Relaxed structures: Pnma GeS(001) on Fd-3m Ge(111)

2 cells of GeS(001) on 5 of Ge(111), with [010] along [1-21]; the film is strained by −3.8% and −4.9% in the plane and +4.3% along its normal. The learned potential PET-MAD placed the film on the substrate, for up to three pairs of terminations. DFT then relaxed up to 6 Å on each side of the interface, with the rest of the substrate held and the rest of the film rigid, and the same atoms of each slab alone.

The strained slab of Pnma GeS(001) alone (40 Ge and 40 S atoms), relaxed in r2SCAN+rVV10:
80
Lattice="0 6.9296 0 -10.002 -3.4648 0 0 0 38.4" pbc="T T F"
Ge -4.621 -0.946 7.579
Ge -4.62 2.519 7.58
S -6.702 -0.947 8.864
S -3.655 0.786 8.89
S -6.702 2.518 8.864
S -3.654 4.253 8.89
Ge -1.194 0.785 9.471
Ge -1.194 4.249 9.471
Ge -6.242 0.785 10.458
Ge -6.242 4.25 10.457
S -1.567 2.517 11.055
S -1.567 5.981 11.055
S -8.579 -2.682 11.163
S -8.579 0.782 11.164
Ge -3.955 -0.95 11.768
Ge -3.956 2.515 11.766
Ge -8.914 -0.95 12.777
Ge -8.914 2.514 12.775
S -3.581 0.784 13.367
S -3.581 4.246 13.367
S -6.583 -0.953 13.506
S -6.583 2.512 13.505
Ge -1.246 0.78 14.085
Ge -1.246 4.245 14.085
Ge -6.248 0.776 15.12
Ge -6.248 4.241 15.12
S -1.589 2.518 15.699
S -1.589 5.982 15.699
S -8.591 -2.673 15.809
S -8.591 0.792 15.809
Ge -3.93 -0.941 16.382
Ge -3.93 2.523 16.382
Ge -8.928 -0.942 17.42
Ge -8.928 2.522 17.42
S -3.589 0.79 17.995
S -3.589 4.255 17.995
S -6.587 -0.951 18.106
S -6.587 2.514 18.106
Ge -1.246 0.78 18.685
Ge -1.246 4.245 18.685
Ge -6.248 0.776 19.72
Ge -6.248 4.241 19.72
S -1.589 2.518 20.299
S -1.589 5.982 20.299
S -8.591 -2.673 20.409
S -8.591 0.792 20.409
Ge -3.93 -0.941 20.982
Ge -3.93 2.523 20.982
Ge -8.928 -0.942 22.02
Ge -8.928 2.522 22.02
S -3.589 0.79 22.595
S -3.589 4.255 22.595
S -6.587 -0.951 22.706
S -6.587 2.514 22.706
Ge -1.246 0.78 23.285
Ge -1.246 4.245 23.285
Ge -6.248 0.776 24.32
Ge -6.248 4.241 24.32
S -1.589 2.518 24.899
S -1.589 5.982 24.899
S -8.585 -2.68 25.052
S -8.585 0.785 25.052
Ge -3.92 -0.947 25.618
Ge -3.92 2.518 25.618
Ge -8.951 -0.949 26.662
Ge -8.951 2.516 26.662
S -3.576 0.786 27.217
S -3.576 4.251 27.217
S -6.596 -0.948 27.379
S -6.596 2.517 27.379
Ge -1.22 0.789 27.916
Ge -1.22 4.254 27.916
Ge -6.211 0.785 28.971
Ge -6.211 4.25 28.971
S -1.69 2.522 29.5
S -1.69 5.987 29.5
S -8.653 -2.672 29.564
S -8.653 0.792 29.564
Ge -9.656 -0.938 30.856
Ge -9.656 2.526 30.856
